Relaxed structures: F-43m AlAs(110) on Cmce LaOS(111)

5 cells of AlAs(110) on 2 of LaOS(111), with [1-12] along [1-10]; the film is strained by +4.2% and −2.0% in the plane and −0.6% along its normal. The learned potential PET-MAD placed the film on the substrate, for up to three pairs of terminations. DFT then relaxed up to 6 Å on each side of the interface, with the rest of the substrate held and the rest of the film rigid, and the same atoms of each slab alone.

The interface (45 Al, 45 As, 40 La, 40 O and 40 S atoms), relaxed in r2SCAN+rVV10:
210
Lattice="7.23 0 0 2.3704 16.0384 0 0 0 51.2" pbc="T T F"
S 1.037 0.34 6.681
S 5.837 8.359 6.681
La 5.532 1.607 7.269
La 4.297 5.776 7.261
La 3.102 9.626 7.269
La 9.097 13.796 7.261
O 4.105 3.44 7.436
O 8.905 11.459 7.436
O 2.695 7.398 7.492
O 7.495 15.417 7.492
S 7.553 3.397 8.414
S 6.945 5.409 8.425
S 5.123 11.416 8.414
S 4.515 13.428 8.425
S 1.121 0.362 8.777
S 5.922 8.381 8.777
O 4.75 1.434 9.429
O 3.561 5.484 9.392
O 2.32 9.453 9.429
O 8.361 13.503 9.392
La 3.115 3.155 9.595
La 7.915 11.174 9.595
La 1.873 7.133 9.68
La 6.673 15.152 9.68
La 6.471 1.983 11.001
La 5.272 5.967 11.007
La 4.042 10.002 11.001
La 2.842 13.986 11.007
O 4.768 3.666 11.298
S 0.865 4.639 11.31
O 3.605 7.647 11.347
O 2.338 11.685 11.298
S 5.665 12.659 11.31
O 8.405 15.666 11.347
S 2.067 1.731 12.312
S 7.474 7.747 12.31
S 6.868 9.75 12.312
S 5.044 15.766 12.31
O 5.972 1.843 13.288
S 1.459 4.831 13.309
O 4.784 5.812 13.331
O 3.542 9.862 13.288
S 6.259 12.85 13.309
O 2.354 13.832 13.331
La 4.306 3.502 13.665
La 3.091 7.512 13.665
La 1.876 11.522 13.665
La 7.891 15.531 13.665
La 0.435 2.33 14.95
La 6.45 6.339 14.95
La 5.235 10.349 14.95
La 4.02 14.359 14.95
O 7.187 0.02 15.284
S 3.282 1.001 15.307
O 5.999 3.99 15.328
O 4.757 8.039 15.284
S 8.082 9.021 15.307
O 3.569 12.009 15.328
S 2.674 4.101 16.303
S 2.067 6.105 16.305
S 7.474 12.121 16.303
S 6.868 14.124 16.305
S 3.888 1.186 17.302
O 7.214 2.167 17.324
O 5.972 6.217 17.281
S 1.459 9.205 17.302
O 4.784 10.186 17.324
O 3.542 14.236 17.281
La 5.521 3.867 17.658
La 4.306 7.877 17.658
La 3.091 11.886 17.658
La 9.106 15.896 17.658
La 1.65 2.694 18.943
La 7.665 6.704 18.943
La 6.45 10.713 18.943
La 5.235 14.723 18.943
O 1.198 0.345 19.321
O 7.187 4.394 19.277
S 3.282 5.375 19.3
O 5.999 8.364 19.321
O 4.757 12.413 19.277
S 8.083 13.395 19.3
S 5.103 0.456 20.296
S 4.497 2.46 20.299
S 2.674 8.476 20.296
S 2.067 10.479 20.299
O 1.172 2.583 21.259
S 3.873 5.542 21.307
O 7.213 6.53 21.322
O 5.852 10.555 21.288
S 8.64 13.638 21.305
O 4.768 14.563 21.286
La 0.685 0.214 21.595
La 6.706 4.205 21.634
La 5.54 8.18 21.623
La 4.241 12.313 21.593
La 7.571 11.115 22.936
La 2.873 3.049 22.991
La 6.408 15.099 23.023
La 1.615 7.005 23.059
O 2.381 0.749 23.184
O 7.25 8.771 23.199
O 5.918 12.761 23.208
O 1.166 4.699 23.302
S 5.872 1.669 23.446
S 9.235 14.656 24.134
S 5.049 4.846 24.261
S 4.444 6.876 24.282
S 2.577 12.628 24.291
S 3.533 9.71 24.703
O 6.801 10.866 25.098
O 1.992 2.772 25.194
O 7.918 6.772 25.211
O 5.434 14.81 25.201
La 1.556 0.533 25.339
La 6.55 8.624 25.447
La 5.23 12.506 25.409
S 5.989 1.848 25.55
La 7.739 4.472 25.484
S 4.076 9.911 26.727
As 3.122 6.222 28.171
As 5.629 3.079 28.293
As 7.945 9.442 28.319
Al 3.058 8.679 28.396
As 3.219 15.9 28.392
As 5.698 12.771 28.497
Al 5.26 5.383 28.925
Al 7.839 11.739 28.89
Al 0.546 2.186 29.002
Al 5.431 15.081 28.977
Al 2.091 5.659 30.327
Al 4.544 2.459 30.42
As 6.903 6.372 30.431
Al 6.822 8.812 30.386
As 4.423 9.505 30.357
Al 4.481 11.931 30.442
Al 9.309 15.192 30.446
As 4.603 0.021 30.522
As 2.151 3.206 30.48
As 2.128 12.758 30.473
Al 5.668 5.625 32.449
As 3.267 6.366 32.413
Al 3.249 8.812 32.414
As 8.073 9.552 32.415
As 5.684 12.766 32.437
As 3.279 15.995 32.442
Al 0.874 2.411 32.456
As 5.719 3.181 32.459
Al 8.069 11.989 32.464
Al 5.661 15.213 32.465
Al 4.481 2.398 34.43
As 2.098 3.166 34.429
Al 2.063 5.605 34.43
As 6.91 6.374 34.429
Al 6.875 8.813 34.43
As 4.492 9.582 34.429
Al 4.458 12.021 34.43
As 2.074 12.789 34.429
Al 9.27 15.228 34.43
As 6.886 15.997 34.429
Al 0.866 2.398 36.421
As 5.713 3.166 36.421
Al 5.678 5.605 36.421
As 3.295 6.374 36.421
Al 3.26 8.813 36.421
As 8.107 9.582 36.421
Al 8.073 12.021 36.421
As 5.689 12.789 36.421
Al 5.655 15.228 36.421
As 3.271 15.997 36.421
Al 4.481 2.398 38.412
As 2.098 3.166 38.412
Al 2.063 5.605 38.412
As 6.91 6.374 38.412
Al 6.875 8.813 38.412
As 4.492 9.582 38.412
Al 4.458 12.021 38.412
As 2.074 12.789 38.412
Al 9.27 15.228 38.412
As 6.886 15.997 38.412
Al 0.854 2.391 40.384
As 5.691 3.151 40.417
Al 5.667 5.598 40.384
As 3.273 6.359 40.417
Al 3.249 8.806 40.384
As 8.085 9.567 40.417
Al 8.061 12.014 40.384
As 5.667 12.774 40.417
Al 5.643 15.221 40.384
As 3.249 15.982 40.417
As 2.114 3.163 42.376
As 6.926 6.371 42.376
As 4.508 9.578 42.376
As 2.09 12.786 42.376
As 6.902 15.994 42.376
Al 4.502 2.394 42.479
Al 2.084 5.602 42.479
Al 6.896 8.809 42.479
Al 4.478 12.017 42.479
Al 9.29 15.225 42.479
Al 0.519 2.148 43.902
Al 5.331 5.355 43.902
Al 2.913 8.563 43.902
Al 7.725 11.771 43.902
Al 5.308 14.978 43.902
As 5.601 3.063 44.574
As 3.183 6.27 44.574
As 7.995 9.478 44.574
As 5.577 12.686 44.574
As 3.16 15.893 44.574

The strained slab of F-43m AlAs(110) alone (45 Al and 45 As atoms), relaxed in r2SCAN+rVV10:
90
Lattice="7.23 0 0 2.3704 16.0384 0 0 0 30.24" pbc="T T F"
As 5.586 3.071 6.964
As 3.168 6.279 6.964
As 7.98 9.486 6.964
As 5.562 12.694 6.965
As 3.144 15.902 6.964
Al 0.51 2.159 7.636
Al 5.322 5.366 7.636
Al 2.905 8.574 7.637
Al 7.716 11.781 7.637
Al 5.298 14.989 7.637
Al 4.488 2.406 9.065
Al 2.07 5.613 9.065
Al 6.882 8.82 9.066
Al 4.464 12.029 9.066
Al 9.276 15.237 9.066
As 2.101 3.173 9.159
As 6.914 6.38 9.159
As 4.496 9.588 9.16
As 2.078 12.796 9.16
As 6.89 16.003 9.159
As 5.679 3.161 11.119
As 3.261 6.368 11.119
As 8.073 9.576 11.119
As 5.656 12.784 11.119
As 3.237 15.992 11.119
Al 0.845 2.401 11.155
Al 5.657 5.609 11.155
Al 3.239 8.816 11.156
Al 8.051 12.024 11.156
Al 5.633 15.232 11.155
Al 4.469 2.404 13.127
As 2.085 3.173 13.127
Al 2.051 5.612 13.127
As 6.897 6.38 13.127
Al 6.863 8.819 13.127
As 4.479 9.588 13.127
Al 4.445 12.027 13.127
As 2.062 12.796 13.127
Al 9.257 15.235 13.127
As 6.874 16.003 13.127
Al 0.854 2.404 15.119
As 5.7 3.173 15.118
Al 5.666 5.612 15.119
As 3.282 6.38 15.118
Al 3.248 8.819 15.119
As 8.095 9.588 15.118
Al 8.06 12.027 15.119
As 5.677 12.796 15.118
Al 5.642 15.235 15.119
As 3.259 16.003 15.118
Al 4.469 2.404 17.11
As 2.085 3.173 17.109
Al 2.051 5.612 17.11
As 6.897 6.38 17.109
Al 6.863 8.819 17.11
As 4.479 9.588 17.109
Al 4.445 12.027 17.11
As 2.062 12.796 17.109
Al 9.257 15.235 17.11
As 6.874 16.003 17.109
Al 0.842 2.397 19.081
As 5.679 3.158 19.114
Al 5.654 5.605 19.081
As 3.261 6.365 19.114
Al 3.236 8.812 19.081
As 8.073 9.573 19.114
Al 8.048 12.02 19.081
As 5.655 12.781 19.114
Al 5.63 15.228 19.081
As 3.237 15.989 19.114
As 2.101 3.17 21.073
As 6.913 6.377 21.073
As 4.495 9.585 21.073
As 2.077 12.793 21.073
As 6.889 16 21.073
Al 4.489 2.401 21.177
Al 2.071 5.608 21.177
Al 6.883 8.816 21.177
Al 4.465 12.024 21.177
Al 9.277 15.231 21.177
Al 0.507 2.154 22.599
Al 5.319 5.362 22.599
Al 2.901 8.569 22.599
Al 7.713 11.777 22.599
Al 5.295 14.985 22.599
As 5.589 3.069 23.272
As 3.171 6.277 23.272
As 7.983 9.485 23.272
As 5.565 12.692 23.272
As 3.147 15.9 23.272
